Relaxed structures from a DFT study of these cases:
- W on Ga's site with added H near the interface of amorphous SiO2 on amorphous InGaZnO4
- W on Ga's site near the interface of amorphous SiO2 on amorphous InGaZnO4

They can include metastable forms and reference structures, such as a clean host or a free molecule. Learned potentials proposed many of the starting structures, and made any amorphous part.

A periodic cell (Ga19HIn20O150Si35WZn20, charge +4), relaxed in r2SCAN:
246
Lattice="11 0 0 0 11 0 0 0 26.3236" pbc="T T T"
Si 9.389 10.074 0.132
O 7.724 10.046 0.291
O 4.671 10.249 0.331
O 6.774 1.874 0.35
Zn 8.816 2.097 0.43
Zn 0.574 5.713 0.468
O 1.692 7.377 0.536
O 9.964 0.54 0.578
Ga 6.284 0.156 0.735
O 1.992 2.393 0.692
O 4.69 3.642 0.658
O 1.921 10.29 0.733
In 5.505 5.765 0.94
O 9.667 5.918 0.967
O 6.805 7.42 1.135
O 10.146 9.004 1.097
In 0.868 0.848 1.637
In 8.816 7.523 1.839
Ga 1.024 8.677 1.838
Zn 2.984 3.633 1.927
O 9.166 3.17 2.005
O 1.158 4.731 2.167
O 6.145 0.001 2.533
Zn 4.545 9.615 2.542
O 4.426 5.533 2.692
Ga 10.726 3.699 2.794
O 2.698 8.605 2.812
O 10.982 7.487 3.052
O 0.621 10.291 3.144
O 3.533 0.122 3.307
O 0.496 2.089 3.297
Zn 8.038 2.422 3.271
O 8.311 8.693 3.501
Zn 3.72 7.144 3.619
O 3.521 2.97 3.659
O 6.321 2.93 3.779
O 7.077 5.674 3.841
Zn 0.899 5.95 3.803
Ga 5.516 4.584 3.85
Zn 7.444 10.361 3.852
In 5.075 1.276 4.011
O 5.162 8.426 4.101
Ga 2.252 10.085 4.073
O 8.598 0.914 4.33
O 10.35 4.594 4.434
Zn 6.836 7.557 4.402
In 10.066 8.339 4.735
In 10.696 0.731 4.753
O 2.48 6.29 4.878
Ga 2.637 2.326 5.114
In 8.455 5.219 5.324
O 6.228 10.964 5.316
O 1.782 0.73 5.418
O 4.88 4.775 5.577
O 2.658 9.167 5.627
O 8.429 7.332 5.749
O 10.703 9.924 5.824
Zn 5.05 9.377 5.929
O 4.303 1.957 6.008
O 0.251 7.054 6.065
Ga 3.196 5.144 6.192
O 1.964 3.677 6.318
Zn 10.926 3.72 6.251
In 7.894 1.115 6.447
O 10.057 1.975 6.363
Ga 1.988 7.638 6.419
O 7.286 3.849 6.528
Ga 5.463 3.374 6.704
O 6.088 7.95 6.902
O 9.605 4.97 7.143
In 1.99 10.524 7.245
Ga 7.793 8.422 7.293
O 8.196 10.245 7.328
O 3.198 6.528 7.403
O 6.179 1.781 7.649
Ga 10.386 6.638 7.65
O 4.221 10.132 7.588
Ga 4.537 0.924 7.739
Zn 10.071 9.797 7.692
O 4.158 3.965 7.992
O 1.536 8.584 8.109
O 2.766 1.31 8.244
Ga 8.175 4.117 8.216
Zn 5.449 6.728 8.218
O 9.339 8.002 8.274
Zn 10.357 1.67 8.37
Ga 2.454 3.109 8.363
O 0.321 0.008 8.473
O 8.475 2.229 8.528
O 0.616 3.184 8.714
O 7.119 5.672 8.878
O 0.64 6.011 8.857
In 2.393 7.064 9.413
Ga 6.798 1.683 9.503
O 4.433 7.684 9.586
O 5.02 0.782 9.687
O 6.899 9.069 9.717
Ga 0.044 4.541 9.788
O 9.208 4.673 9.764
In 4.743 9.706 9.789
Zn 4.779 4.095 9.937
Zn 0.822 9.631 9.973
H 6.752 8.195 10.139
O 6.511 3.377 10.245
O 3.019 3.122 10.263
O 2.691 10.121 10.473
In 2.945 1.135 10.732
O 3.631 5.602 10.669
W 7.977 5.791 10.776
O 10.263 10.435 10.863
O 7.47 0.817 10.996
In 8.294 9.92 11.038
O 6.499 6.78 11.139
O 1.404 8.014 11.12
O 9.205 7 11.227
O 0.691 4.885 11.47
Ga 4.693 6.934 11.483
O 9.654 2.513 11.567
Zn 2.56 4.32 11.736
Ga 10.531 0.951 11.93
O 4.705 8.794 11.986
O 1.292 1.521 12.102
In 7.583 2.635 12.141
O 7.938 4.749 12.2
In 0.255 6.857 12.432
O 3.748 0.422 12.546
Zn 10.6 3.776 12.696
In 2.7 9.227 12.673
O 5.594 2.515 12.939
O 7.573 9.362 12.899
O 4.532 6.38 13.239
O 9.825 0.01 13.445
Si 4.848 1.141 13.48
O 2.908 4.438 13.63
O 2.036 7.113 13.606
O 10.327 8.382 13.597
Ga 5.686 9.11 13.596
O 10.25 5.463 13.66
O 5.944 0.017 13.861
Zn 8.459 7.949 13.881
O 1.274 10.242 13.877
Si 3.17 6.051 14.03
Zn 7.869 0.117 14.066
O 8.209 2.043 14.14
In 1.778 1.455 14.197
O 10.884 2.572 14.182
Si 10.723 9.847 14.175
In 4.812 3.77 14.581
O 6.548 7.748 14.558
O 3.992 9.2 14.559
O 3.938 1.827 14.662
O 6.346 4.987 14.975
Si 9.506 2.477 15.052
Si 9.74 5.398 15.196
O 8.502 6.479 15.31
Si 6.82 6.416 15.475
O 9.166 3.958 15.603
O 3.506 5.869 15.63
O 10.216 9.893 15.722
O 1.637 1.707 16.174
O 10.957 5.794 16.154
Si 4.016 9.554 16.164
O 9.733 1.453 16.27
O 5.33 10.456 16.395
O 7.834 10.771 16.436
O 2.719 10.36 16.66
Si 9.454 10.934 16.717
O 4.344 3.751 16.834
O 6.483 6.776 17.005
Si 3.483 5.162 17.105
O 4.255 8.248 17.064
Si 6.453 0.16 17.271
Si 2.322 0.817 17.302
O 6.162 1.77 17.253
O 1.984 4.848 17.568
Si 0.485 5.494 17.645
Si 4.853 2.528 17.872
Si 5.249 7.301 17.913
O 3.652 1.481 17.982
O 4.308 5.998 18.203
O 9.857 10.66 18.235
O 0.549 6.941 18.346
O 10.506 4.492 18.439
O 1.292 0.618 18.522
O 6.517 10.599 18.783
Si 10.827 0.593 19.17
O 10.053 2.009 19.235
O 5.886 8.046 19.207
O 5.268 3.211 19.265
O 2.594 8.003 19.63
Si 10.317 3.517 19.717
Si 1.128 7.331 19.789
Si 5.907 9.552 19.869
O 4.354 9.873 20.198
O 3.122 4.083 20.433
O 0.165 8.389 20.531
O 0.661 3.466 20.605
Si 4.705 3.895 20.617
O 9.088 4.057 20.646
O 0.017 10.997 20.646
O 1.261 5.999 20.684
Si 3.337 8.796 20.834
O 5.333 5.373 20.858
Si 1.739 4.529 21.113
O 6.679 9.665 21.279
Si 0.606 9.697 21.389
O 2.209 9.631 21.638
O 4.087 7.664 21.752
O 4.998 2.97 21.91
Si 5.029 6.389 22.083
Si 8.829 3.93 22.232
O 6.468 6.943 22.542
O 7.543 3.025 22.555
O 1.897 4.561 22.723
O 6.095 0.804 22.809
O 10.942 9.691 22.845
Si 6.798 10.349 22.762
Si 6.102 2.401 22.939
O 10.189 3.375 22.912
O 8.912 8.031 22.85
O 8.588 5.38 22.983
O 8.399 10.603 22.971
Si 7.906 6.841 23.22
O 4.356 5.48 23.28
Si 9.463 9.469 23.385
Si 2.931 4.965 23.881
O 6.196 9.453 23.963
O 5.713 2.825 24.477
Si 10.618 3.358 24.467
O 0.762 2.234 24.717
O 2.411 6.259 24.731
O 2.996 3.624 24.831
O 7.71 6.873 24.849
O 9.648 9.519 24.986
O 10.96 4.82 25.123
O 2.944 9.006 25.098
O 3.019 0.838 25.188
O 9.169 3.083 25.208
Si 2.243 2.287 25.392
In 8.771 5.18 25.604
In 6.335 8.361 25.634
Si 2.867 7.48 25.695
Si 5.934 3.171 26.036
Si 3.131 10.39 25.951
O 4.436 7.198 26.14
O 6.882 4.502 26.236

A periodic cell (Ga19HIn20O150Si35WZn20, charge +3, net moment 1 μB), relaxed in r2SCAN:
246
Lattice="11 0 0 0 11 0 0 0 26.3236" pbc="T T T"
Si 9.385 10.071 0.135
O 6.775 1.877 0.34
O 7.719 10.054 0.277
O 4.678 10.258 0.297
Zn 8.819 2.096 0.439
Zn 0.575 5.718 0.476
O 1.686 7.386 0.526
O 9.967 0.538 0.565
O 4.684 3.639 0.646
Ga 6.28 0.162 0.735
O 1.996 2.401 0.687
O 1.925 10.298 0.721
In 5.501 5.771 0.951
O 9.673 5.923 0.975
O 6.809 7.419 1.129
O 10.134 9 1.101
In 0.875 0.851 1.637
Ga 1.016 8.678 1.848
Zn 2.982 3.655 1.935
In 8.814 7.513 1.871
O 9.166 3.183 2
O 1.162 4.737 2.159
O 6.136 10.992 2.527
Zn 4.551 9.61 2.559
O 4.397 5.521 2.683
Ga 10.73 3.703 2.792
O 2.695 8.605 2.808
O 10.978 7.492 3.059
O 0.621 10.29 3.137
O 3.527 0.123 3.294
O 0.496 2.091 3.292
Zn 8.045 2.442 3.286
O 8.304 8.693 3.521
Zn 3.712 7.141 3.617
O 3.514 2.97 3.659
O 6.312 2.936 3.762
Ga 5.509 4.59 3.847
O 7.062 5.687 3.829
Zn 0.891 5.952 3.811
Zn 7.44 10.365 3.852
In 5.068 1.282 4.008
O 5.154 8.418 4.104
Ga 2.251 10.087 4.071
O 8.597 0.913 4.321
O 10.364 4.601 4.432
Zn 6.831 7.559 4.439
In 10.692 0.733 4.75
In 10.059 8.337 4.754
O 2.473 6.298 4.884
Ga 2.63 2.334 5.117
In 8.451 5.215 5.316
O 6.216 10.964 5.311
O 1.781 0.732 5.412
O 4.872 4.778 5.576
O 2.66 9.171 5.627
O 8.428 7.329 5.776
O 10.714 9.929 5.833
Zn 5.043 9.378 5.926
O 4.298 1.963 6.013
O 0.253 7.061 6.083
Zn 10.918 3.721 6.244
Ga 3.187 5.147 6.189
O 1.962 3.68 6.333
In 7.888 1.113 6.44
O 10.054 1.974 6.367
Ga 1.992 7.645 6.426
O 7.278 3.867 6.542
Ga 5.462 3.381 6.71
O 6.078 7.945 6.898
O 9.607 4.97 7.156
In 1.976 10.533 7.237
Ga 7.779 8.422 7.322
O 8.181 10.249 7.348
O 3.212 6.529 7.407
O 4.217 10.135 7.589
Ga 4.533 0.929 7.735
O 6.178 1.78 7.654
Ga 10.377 6.641 7.659
Zn 10.057 9.806 7.691
O 4.164 3.97 8.005
O 1.553 8.59 8.123
Ga 8.177 4.127 8.224
Zn 5.409 6.706 8.186
O 2.764 1.312 8.254
O 9.338 8.009 8.297
Zn 10.351 1.676 8.369
Ga 2.453 3.114 8.366
O 0.315 0.01 8.481
O 8.474 2.244 8.546
O 0.618 3.176 8.736
O 7.119 5.673 8.908
O 0.637 6.016 8.869
In 2.396 7.054 9.419
Ga 6.801 1.677 9.501
O 4.437 7.672 9.593
O 5.019 0.776 9.692
O 6.892 9.044 9.68
Ga 0.047 4.541 9.792
O 9.212 4.683 9.786
In 4.734 9.698 9.758
Zn 4.785 4.095 9.939
Zn 0.828 9.62 9.954
H 6.735 8.175 10.109
O 3.025 3.121 10.273
O 6.506 3.361 10.268
O 2.693 10.117 10.486
In 2.953 1.132 10.726
O 3.633 5.599 10.685
W 7.979 5.798 10.79
O 10.272 10.408 10.872
O 7.477 0.801 10.994
In 8.296 9.897 10.986
O 1.41 8.011 11.13
O 6.505 6.788 11.168
O 9.202 7.012 11.255
O 0.696 4.881 11.479
Ga 4.694 6.934 11.485
O 9.657 2.5 11.572
Zn 2.563 4.313 11.741
Ga 10.535 0.934 11.915
O 4.704 8.793 11.989
O 1.292 1.512 12.104
In 7.584 2.635 12.124
O 7.935 4.748 12.212
In 0.259 6.852 12.43
O 3.74 0.429 12.563
Zn 10.609 3.763 12.693
In 2.697 9.232 12.655
O 7.575 9.363 12.867
O 5.6 2.51 12.951
O 4.535 6.377 13.247
O 9.843 0.009 13.452
Si 4.85 1.138 13.491
O 2.913 4.434 13.641
O 2.032 7.105 13.616
O 10.333 8.374 13.611
Ga 5.688 9.109 13.585
O 10.253 5.453 13.658
Zn 8.46 7.938 13.835
O 5.949 0.012 13.866
O 1.284 10.232 13.892
Zn 7.881 0.115 13.983
Si 3.171 6.051 14.034
O 8.212 2.037 14.132
In 1.783 1.446 14.19
O 10.891 2.574 14.193
Si 10.731 9.84 14.183
O 6.562 7.749 14.543
In 4.82 3.772 14.569
O 3.998 9.197 14.562
O 3.947 1.825 14.68
Si 9.506 2.471 15.048
O 6.345 4.991 14.994
Si 9.74 5.39 15.19
O 8.51 6.478 15.305
Si 6.831 6.423 15.47
O 9.161 3.952 15.601
O 3.505 5.877 15.637
O 10.223 9.891 15.73
O 1.637 1.699 16.172
O 10.96 5.781 16.151
Si 4.02 9.553 16.161
O 9.727 1.451 16.272
O 5.33 10.459 16.402
O 7.836 10.759 16.461
O 2.723 10.355 16.665
Si 9.453 10.93 16.717
O 4.346 3.752 16.835
O 6.495 6.796 17
Si 3.491 5.165 17.105
O 4.256 8.25 17.069
Si 6.457 0.161 17.273
Si 2.327 0.814 17.299
O 6.167 1.772 17.253
O 1.992 4.855 17.577
Si 0.489 5.491 17.641
Si 4.856 2.529 17.866
Si 5.258 7.306 17.91
O 3.656 1.481 17.98
O 4.323 5.998 18.201
O 9.868 10.656 18.235
O 0.544 6.944 18.337
O 10.513 4.491 18.44
O 1.304 0.617 18.526
O 6.508 10.611 18.791
Si 10.836 0.589 19.168
O 10.063 2.005 19.232
O 5.89 8.051 19.206
O 5.271 3.209 19.262
O 2.59 8.005 19.622
Si 10.322 3.513 19.716
Si 1.125 7.332 19.78
Si 5.907 9.555 19.871
O 4.353 9.87 20.203
O 3.125 4.082 20.429
O 0.163 8.386 20.526
O 0.666 3.464 20.605
Si 4.708 3.891 20.615
O 9.09 4.048 20.639
O 0.022 10.995 20.646
O 1.26 5.997 20.668
Si 3.335 8.79 20.832
O 5.338 5.368 20.855
Si 1.743 4.53 21.108
O 6.684 9.667 21.275
Si 0.604 9.692 21.389
O 2.206 9.623 21.637
O 4.082 7.654 21.742
O 4.998 2.962 21.905
Si 5.032 6.385 22.081
Si 8.827 3.931 22.227
O 7.542 3.022 22.544
O 6.467 6.946 22.532
O 1.899 4.574 22.715
O 6.098 0.801 22.806
O 8.91 8.032 22.845
O 10.94 9.685 22.843
Si 6.803 10.346 22.762
Si 6.103 2.399 22.938
O 10.186 3.38 22.911
O 8.584 5.386 22.955
O 8.403 10.603 22.969
Si 7.904 6.841 23.218
O 4.359 5.476 23.274
Si 9.461 9.465 23.39
Si 2.93 4.973 23.88
O 6.203 9.44 23.951
O 5.713 2.827 24.47
Si 10.613 3.368 24.469
O 0.76 2.247 24.711
O 2.412 6.273 24.716
O 2.993 3.631 24.822
O 7.708 6.868 24.842
O 9.649 9.511 24.987
O 10.955 4.832 25.117
O 2.942 9.013 25.085
O 3.013 0.845 25.171
O 9.166 3.088 25.21
Si 2.241 2.294 25.391
In 8.767 5.184 25.628
In 6.332 8.369 25.642
Si 2.865 7.49 25.691
Si 3.132 10.398 25.94
Si 5.931 3.174 26.033
O 4.432 7.201 26.134
O 6.873 4.508 26.227

A periodic cell (Ga19HIn20O150Si35WZn20, charge +2), relaxed in r2SCAN:
246
Lattice="11 0 0 0 11 0 0 0 26.3236" pbc="T T T"
Si 9.345 10.056 0.14
O 4.762 10.266 0.084
O 7.65 9.94 0.2
O 6.746 1.871 0.369
O 9.796 0.521 0.496
O 1.567 7.456 0.523
Zn 8.876 2.129 0.592
O 4.657 3.727 0.56
Zn 0.461 5.764 0.625
Ga 6.307 0.144 0.71
O 2.164 2.494 0.746
O 2.115 10.402 0.828
In 5.398 5.784 0.872
O 9.549 5.998 1.014
O 6.6 7.479 1.183
O 10.017 9.005 1.216
In 8.603 7.546 1.875
Ga 0.958 8.698 1.898
Zn 3.036 3.86 1.967
In 1.927 0.985 2.204
O 9.126 3.167 2.196
O 1.109 4.717 2.243
O 6.096 10.767 2.48
O 4.347 5.395 2.663
Zn 4.669 9.346 2.654
O 2.787 8.426 2.828
Ga 10.738 3.588 2.906
O 6.072 2.816 3.098
O 0.079 7.445 3.113
O 0.799 10.225 3.163
O 3.559 10.916 3.328
O 0.566 2.03 3.441
Zn 7.939 2.425 3.481
O 3.232 2.534 3.459
Ga 5.619 4.481 3.714
Zn 3.745 6.97 3.738
O 8.215 8.477 3.699
Zn 7.461 10.231 3.793
Zn 0.881 5.872 3.948
In 5.094 1.198 3.955
O 7.07 5.592 3.964
Ga 2.327 9.791 4.14
O 8.657 0.711 4.191
O 5.203 8.216 4.254
O 10.383 4.507 4.543
In 10.716 0.54 4.667
In 10.034 8.113 4.778
Zn 6.894 7.377 4.86
O 2.525 6.125 5.01
Ga 2.612 2.192 5.159
O 6.238 10.884 5.252
O 1.822 0.55 5.449
O 7.389 2.944 5.448
O 4.839 4.491 5.393
In 8.35 4.87 5.496
O 2.771 9 5.714
O 10.68 9.761 5.78
O 4.332 1.861 5.941
O 8.701 6.902 5.912
Zn 5.094 9.359 5.931
O 0.319 6.963 6.115
Zn 10.904 3.571 6.244
In 7.95 1.057 6.289
O 10.132 1.781 6.339
O 1.943 3.538 6.343
Ga 3.304 4.952 6.299
Ga 2.033 7.493 6.507
Ga 5.743 3.349 6.593
O 6.264 7.978 6.915
O 6.851 4.684 7.342
O 9.599 4.7 7.348
In 2.067 10.446 7.258
O 3.332 6.434 7.472
Ga 10.089 6.578 7.461
O 8.26 10.403 7.492
O 6.23 1.752 7.63
Zn 10.107 9.706 7.625
O 4.312 10.141 7.617
Ga 4.555 0.967 7.689
O 4.088 3.875 7.872
Ga 7.579 8.748 7.955
Zn 5.247 6.845 8.103
O 1.675 8.549 8.152
O 2.784 1.254 8.283
Zn 10.399 1.567 8.317
Ga 2.404 3.05 8.346
O 9.274 8.011 8.359
Ga 8.093 3.962 8.484
O 0.375 10.905 8.464
O 8.561 2.172 8.594
O 0.535 6.085 8.742
O 0.587 3.137 8.819
Ga 6.853 1.564 9.446
O 6.607 6.169 9.548
In 2.341 7.006 9.459
Ga 10.93 4.634 9.648
O 6.857 9.171 9.636
O 5.037 0.81 9.735
Zn 4.829 4.101 9.745
O 4.372 7.726 9.68
In 4.776 9.72 9.797
O 9.048 4.989 9.897
O 6.65 3.41 9.965
Zn 0.856 9.68 10
O 3.084 3.15 10.213
O 3.691 5.597 10.656
O 2.753 10.17 10.689
In 2.981 1.194 10.768
O 10.215 10.464 10.811
W 7.785 6.016 10.877
O 7.548 0.837 11.008
In 8.26 9.844 10.973
O 1.361 8.056 11.114
O 0.617 5.024 11.337
O 9.641 2.691 11.495
Ga 4.785 6.891 11.491
O 8.775 7.4 11.472
Zn 2.503 4.34 11.611
Ga 10.427 1.039 11.767
H 6.398 6.927 11.79
O 1.169 1.643 11.921
In 7.609 2.745 11.979
O 4.679 8.708 12.108
O 7.491 4.903 12.228
In 0.291 6.912 12.454
Zn 10.731 3.858 12.64
O 5.613 2.71 12.657
In 2.676 9.189 12.722
O 3.534 0.958 12.845
O 7.548 9.509 12.916
O 4.479 5.913 13.236
O 9.821 0.143 13.366
Si 4.923 1.472 13.531
O 2.39 4.404 13.52
O 10.356 8.486 13.547
O 10.169 5.572 13.602
O 2.122 7.135 13.557
Ga 5.699 9.254 13.613
O 5.891 0.186 13.675
Zn 8.469 7.985 13.677
O 1.268 10.346 13.799
Zn 7.844 0.27 13.874
In 1.753 1.611 13.987
Si 3.008 5.847 13.992
O 8.161 2.191 14.061
O 10.847 2.678 14.134
Si 10.713 9.975 14.095
In 5.222 4.121 14.345
O 6.56 7.798 14.477
O 3.997 9.315 14.554
O 4.532 2.269 14.868
Si 9.461 2.602 14.985
Si 9.758 5.519 15.182
O 6.54 5.183 15.322
O 8.632 6.714 15.373
O 9.139 4.086 15.548
O 3.431 5.745 15.567
Si 6.961 6.677 15.591
O 10.229 10.032 15.647
O 1.897 1.906 15.945
O 0.036 5.783 16.114
Si 4.011 9.701 16.148
O 9.698 1.575 16.203
O 5.34 10.598 16.319
O 7.836 10.834 16.431
O 2.701 10.5 16.618
Si 9.447 0.045 16.65
O 4.434 3.843 16.969
Si 3.517 5.168 17.101
O 6.579 7.179 17.065
O 4.23 8.414 17.076
Si 2.38 1.011 17.174
Si 6.466 0.234 17.26
O 6.249 1.838 17.331
O 2.019 4.893 17.625
Si 0.524 5.536 17.64
Si 4.92 2.598 17.902
Si 5.231 7.47 17.923
O 3.705 1.544 17.957
O 4.339 6.131 18.101
O 9.885 10.781 18.163
O 1.226 0.951 18.295
O 0.582 7.013 18.29
O 10.509 4.577 18.457
O 6.464 10.61 18.747
Si 10.849 0.731 19.081
O 10.002 2.098 19.276
O 5.777 8.123 19.299
O 5.327 3.178 19.353
O 2.606 8.123 19.614
Si 10.298 3.608 19.749
Si 1.162 7.396 19.742
Si 5.879 9.642 19.91
O 4.345 9.986 20.311
O 3.116 4.014 20.427
O 0.164 0.043 20.494
O 0.164 8.411 20.503
O 0.645 3.527 20.622
O 1.346 6.036 20.579
Si 4.702 3.888 20.655
O 9.11 4.165 20.717
O 5.245 5.404 20.856
Si 3.327 8.863 20.873
Si 1.764 4.568 21.087
Si 0.583 9.742 21.345
O 6.737 9.782 21.258
O 2.169 9.644 21.684
O 4.059 7.705 21.76
O 5.003 3.016 21.977
Si 5 6.427 22.087
Si 8.838 3.974 22.304
O 7.568 3.02 22.537
O 6.472 6.949 22.464
O 1.901 4.67 22.687
O 10.835 9.795 22.752
Si 6.761 10.366 22.794
O 6.081 0.833 22.863
O 8.895 8.028 22.883
Si 6.124 2.431 22.98
O 10.187 3.433 23.009
O 8.537 5.399 23.086
O 8.339 10.594 23.134
O 4.344 5.557 23.315
Si 7.845 6.877 23.267
Si 9.441 9.461 23.448
O 6.078 9.373 23.848
Si 2.9 5.042 23.889
O 5.773 2.897 24.497
Si 10.588 3.411 24.586
O 2.335 6.337 24.701
O 0.75 2.315 24.832
O 2.963 3.69 24.801
O 7.573 6.921 24.878
O 9.724 9.405 25.03
O 2.832 9.073 25.076
O 3.013 0.908 25.156
O 10.925 4.891 25.213
O 9.144 3.135 25.317
Si 2.257 2.353 25.444
In 8.727 5.238 25.631
In 6.176 8.45 25.642
Si 2.745 7.554 25.689
Si 3.161 10.451 25.907
Si 5.964 3.193 26.074
O 4.306 7.254 26.148
O 6.895 4.53 26.317

A periodic cell (Ga19HIn20O150Si35WZn20, charge +2), relaxed in r2SCAN:
246
Lattice="11 0 0 0 11 0 0 0 26.3236" pbc="T T T"
O 6.876 4.566 0.032
Si 9.316 10.106 0.113
O 4.712 10.302 0.113
O 7.622 9.996 0.188
O 6.719 1.919 0.431
O 9.777 0.565 0.495
Zn 8.853 2.167 0.547
O 1.538 7.489 0.517
O 4.631 3.772 0.584
Zn 0.434 5.806 0.569
Ga 6.268 0.178 0.716
O 2.116 2.529 0.719
O 2.049 10.424 0.805
In 5.393 5.831 0.917
O 9.53 6.042 0.997
O 6.618 7.514 1.166
O 9.994 9.049 1.177
Zn 3.005 3.897 1.935
In 8.612 7.597 1.888
Ga 0.901 8.757 1.868
O 9.103 3.24 2.148
In 1.848 1.021 2.165
O 1.068 4.766 2.207
O 6.035 10.841 2.492
Zn 4.577 9.427 2.622
O 4.3 5.447 2.684
O 2.687 8.488 2.825
Ga 10.714 3.638 2.876
O 10.965 7.505 3.092
O 0.698 10.283 3.138
O 6.036 2.894 3.21
Zn 7.873 2.465 3.345
O 3.471 10.97 3.305
O 0.512 2.077 3.424
O 3.169 2.586 3.42
Zn 3.661 7.037 3.721
O 8.165 8.583 3.683
Ga 5.551 4.563 3.783
Zn 7.384 10.321 3.832
O 7.015 5.678 3.91
Zn 0.819 5.942 3.872
In 4.997 1.258 3.965
Ga 2.223 9.868 4.132
O 8.542 0.866 4.214
O 5.124 8.29 4.213
O 10.361 4.546 4.532
In 10.615 0.622 4.659
Zn 6.829 7.461 4.82
In 9.972 8.196 4.785
O 2.414 6.182 4.958
Ga 2.487 2.229 5.101
In 8.408 4.968 5.337
O 6.16 10.976 5.268
O 1.717 0.576 5.399
O 4.769 4.648 5.459
O 7.268 3.237 5.697
O 2.638 9.046 5.699
O 10.569 9.855 5.786
O 4.196 1.917 5.885
O 8.614 6.97 5.866
Zn 5.026 9.397 5.895
O 0.214 7.024 6.135
In 7.849 1.248 6.322
O 10.04 1.854 6.337
O 1.812 3.569 6.258
Zn 10.802 3.641 6.346
Ga 3.123 4.966 6.251
Ga 1.934 7.538 6.491
Ga 5.621 3.553 6.728
O 6.185 7.995 6.856
In 1.931 10.486 7.231
O 9.363 4.811 7.379
O 3.187 6.441 7.417
Ga 9.984 6.655 7.49
O 8.105 10.514 7.472
Ga 4.452 0.982 7.58
O 6.064 1.876 7.619
Zn 9.966 9.848 7.63
O 4.255 10.151 7.554
O 6.42 4.968 7.817
O 3.908 3.896 7.857
Zn 5.233 6.656 7.941
Ga 7.477 8.813 7.886
O 2.707 1.231 8.206
O 1.626 8.601 8.191
O 9.184 8.127 8.299
Zn 10.272 1.626 8.352
Ga 2.316 3 8.381
O 8.421 2.268 8.495
O 0.273 10.971 8.483
Ga 7.907 4.076 8.593
O 0.49 3.222 8.713
O 0.394 6.138 8.761
Ga 6.752 1.539 9.385
In 2.305 6.963 9.404
O 4.411 7.597 9.538
Ga 10.818 4.665 9.65
O 6.833 9.097 9.607
O 4.998 0.739 9.697
Zn 4.77 4.037 9.717
In 4.757 9.627 9.678
O 6.585 3.371 9.999
Zn 0.914 9.616 9.978
O 8.953 4.858 10.059
O 3.061 3.03 10.194
O 3.563 5.519 10.573
O 2.849 10.098 10.723
O 7.596 0.703 10.798
O 6.502 6.425 10.818
In 3.128 1.113 10.905
In 8.323 9.739 10.885
O 10.309 10.312 10.88
O 1.458 7.985 11.114
O 0.581 4.943 11.323
O 9.772 2.476 11.445
W 8.052 5.913 11.449
Ga 4.696 6.764 11.387
O 9.302 7.211 11.357
Zn 2.422 4.233 11.546
Ga 10.602 0.864 11.855
In 7.753 2.484 11.876
O 1.288 1.589 11.979
O 4.765 8.487 12.11
In 0.321 6.87 12.445
O 5.752 2.535 12.476
Zn 10.678 3.774 12.608
O 7.714 4.517 12.581
In 2.738 9.021 12.743
O 7.613 9.386 12.82
O 3.633 1.028 12.991
H 7.647 6.681 12.973
O 4.602 5.678 13.098
O 9.904 0.029 13.426
O 2.259 6.865 13.43
O 2.476 4.149 13.473
O 5.985 0.089 13.632
Si 5.101 1.453 13.559
O 10.169 5.504 13.592
Ga 5.765 9.168 13.597
O 10.423 8.373 13.671
Zn 8.533 7.965 13.781
O 1.359 10.19 13.774
Zn 7.93 0.107 13.934
Si 3.151 5.593 13.936
In 1.931 1.936 14.004
O 8.221 2.053 14.037
In 5.856 4.103 14.033
O 10.881 2.666 14.149
Si 10.831 9.874 14.158
O 4.059 9.239 14.529
O 4.995 2.399 14.844
O 6.678 8.019 14.77
Si 9.485 2.531 14.978
Si 9.767 5.441 15.181
O 6.407 5.354 15.439
O 9.08 4.018 15.499
O 3.471 5.602 15.513
O 8.691 6.656 15.469
Si 7.037 6.762 15.748
O 10.331 9.985 15.709
O 2.117 1.927 15.969
O 0.079 5.647 16.076
Si 4.082 9.665 16.118
O 9.755 1.533 16.211
O 5.367 10.636 16.256
O 7.887 10.79 16.403
O 2.756 10.439 16.597
Si 9.5 0.001 16.663
O 4.445 3.734 17.076
Si 3.586 5.082 17.062
O 4.371 8.41 17.07
Si 6.505 0.179 17.244
Si 2.472 0.95 17.178
O 6.725 7.176 17.264
O 6.323 1.775 17.432
O 2.074 4.874 17.611
Si 0.579 5.493 17.61
O 3.783 1.412 18.03
Si 4.967 2.512 17.98
O 4.386 6.094 18.041
Si 5.285 7.43 17.975
O 1.245 0.908 18.224
O 0.604 6.992 18.226
O 9.889 10.762 18.192
O 10.552 4.564 18.451
O 6.481 10.466 18.693
Si 10.89 0.722 19.059
O 10.053 2.092 19.255
O 5.351 3.084 19.448
O 5.714 8.056 19.408
O 2.606 8.13 19.569
Si 10.314 3.603 19.738
Si 1.161 7.399 19.68
Si 5.863 9.606 19.919
O 4.335 9.988 20.316
O 3.111 4.018 20.42
O 0.16 8.419 20.438
O 0.222 0.057 20.478
O 1.342 6.049 20.54
O 0.637 3.544 20.651
Si 4.688 3.862 20.686
O 9.091 4.143 20.676
Si 3.318 8.848 20.847
O 5.25 5.375 20.872
Si 1.763 4.593 21.074
Si 0.584 9.73 21.311
O 6.719 9.811 21.262
O 4.02 7.68 21.744
O 2.159 9.605 21.678
O 4.93 3.034 22.052
Si 4.991 6.428 22.073
Si 8.802 3.992 22.262
O 6.45 6.992 22.436
O 7.519 3.059 22.522
O 1.907 4.726 22.674
O 10.816 9.794 22.709
Si 6.744 10.396 22.793
O 6.061 0.859 22.888
O 8.871 8.058 22.871
Si 6.094 2.457 23.005
O 10.147 3.451 22.98
O 8.516 5.428 23.026
O 8.325 10.63 23.114
Si 7.825 6.898 23.231
O 4.355 5.583 23.334
Si 9.423 9.493 23.418
Si 2.905 5.064 23.884
O 6.066 9.405 23.857
O 5.777 2.914 24.535
Si 10.552 3.45 24.55
O 2.339 6.341 24.729
O 0.713 2.355 24.805
O 2.953 3.7 24.783
O 7.548 6.929 24.846
O 9.702 9.463 25.004
O 2.969 0.927 25.145
O 2.817 9.089 25.074
O 10.884 4.932 25.175
O 9.106 3.179 25.288
Si 2.22 2.378 25.417
In 8.693 5.278 25.623
In 6.173 8.466 25.633
Si 2.734 7.575 25.699
Si 3.12 10.474 25.899
Si 5.941 3.235 26.106
O 4.291 7.294 26.185
